Relaxed structures from a DFT study of an adatom of Mo on the Se face on free-standing monolayer MoSSe (Janus 2H)

They can include metastable forms and reference structures, such as a clean host or a free molecule. Learned potentials proposed many of the starting structures, and made any amorphous part.

A slab (Mo37S36Se36, charge -2, net moment 2 μB), relaxed in rev-vdW-DF2:
109
Lattice="19.416 0 0 -9.708 16.8147 0 0 0 19" pbc="T T F"
Mo 0 0 7.184
Se 0 2.082 8.266
Se -7.905 15.774 8.268
Se 7.906 15.774 8.266
Se 3.248 1.874 8.488
Se 16.169 1.875 8.487
Se -1.637 4.7 8.545
Se 1.638 4.699 8.546
Se -6.457 13.047 8.546
Se 6.457 13.047 8.545
Se 9.708 13.065 8.488
Se -4.819 15.883 8.546
Se 4.82 15.883 8.545
Se 6.483 1.865 8.56
Se 9.708 1.866 8.576
Se 12.933 1.865 8.559
Se 4.857 4.682 8.56
Se 8.091 4.671 8.575
Se 11.325 4.671 8.575
Se 14.559 4.682 8.56
Se -3.235 7.484 8.57
Se 0 7.485 8.564
Se 3.236 7.484 8.57
Se 6.47 7.474 8.576
Se 9.708 7.472 8.575
Se 12.946 7.474 8.576
Se -4.844 10.271 8.57
Se -1.615 10.277 8.573
Se 1.615 10.277 8.573
Se 4.844 10.27 8.57
Se 8.082 10.267 8.56
Se 11.334 10.268 8.56
Se -3.226 13.072 8.564
Se 0 13.075 8.573
Se 3.226 13.072 8.563
Se -1.608 15.875 8.57
Se 1.609 15.875 8.57
Mo 0.001 0 10.045
Mo 3.254 0.039 10.219
Mo 16.163 0.039 10.219
Mo 1.661 2.798 10.219
Mo 4.851 2.801 10.244
Mo 14.565 2.801 10.244
Mo 17.756 2.798 10.219
Mo 9.708 11.213 10.244
Mo 8.115 13.977 10.219
Mo 11.301 13.977 10.22
Mo 8.091 2.802 10.278
Mo 11.326 2.802 10.278
Mo -3.237 5.616 10.27
Mo 0 5.608 10.253
Mo 3.237 5.616 10.27
Mo 6.472 5.605 10.278
Mo 9.708 5.605 10.282
Mo 12.945 5.605 10.278
Mo -4.85 8.41 10.282
Mo -1.616 8.412 10.279
Mo 1.616 8.412 10.278
Mo 4.85 8.41 10.282
Mo 8.09 8.407 10.278
Mo 11.327 8.407 10.278
Mo -6.462 11.203 10.271
Mo -3.231 11.209 10.279
Mo 0 11.21 10.282
Mo 3.231 11.209 10.278
Mo 6.463 11.203 10.27
Mo -4.851 14.011 10.253
Mo -1.615 14.008 10.279
Mo 1.615 14.008 10.278
Mo 4.852 14.011 10.252
Mo -3.225 16.81 10.271
Mo 0 16.81 10.282
Mo 3.226 16.81 10.27
S 0 1.799 11.637
S -8.15 15.915 11.637
S 8.151 15.916 11.636
S 3.23 1.865 11.767
S 6.458 1.867 11.797
S 9.708 1.867 11.811
S 12.958 1.867 11.796
S 16.187 1.864 11.767
S -1.609 4.649 11.779
S 1.61 4.649 11.779
S 4.846 4.659 11.797
S 8.087 4.669 11.812
S 11.33 4.669 11.812
S 14.57 4.659 11.796
S -3.231 7.473 11.813
S 0 7.463 11.805
S 3.231 7.473 11.813
S 6.471 7.474 11.812
S 9.708 7.477 11.812
S 12.946 7.474 11.812
S -4.852 10.28 11.813
S -1.616 10.276 11.816
S 1.617 10.276 11.815
S 4.852 10.28 11.813
S 8.096 10.288 11.797
S 11.32 10.288 11.797
S -6.486 13.096 11.779
S -3.245 13.083 11.805
S 0 13.077 11.815
S 3.245 13.083 11.804
S 6.486 13.096 11.779
S 9.708 13.086 11.767
S -4.876 15.884 11.779
S -1.621 15.876 11.813
S 1.621 15.876 11.813
S 4.877 15.884 11.778
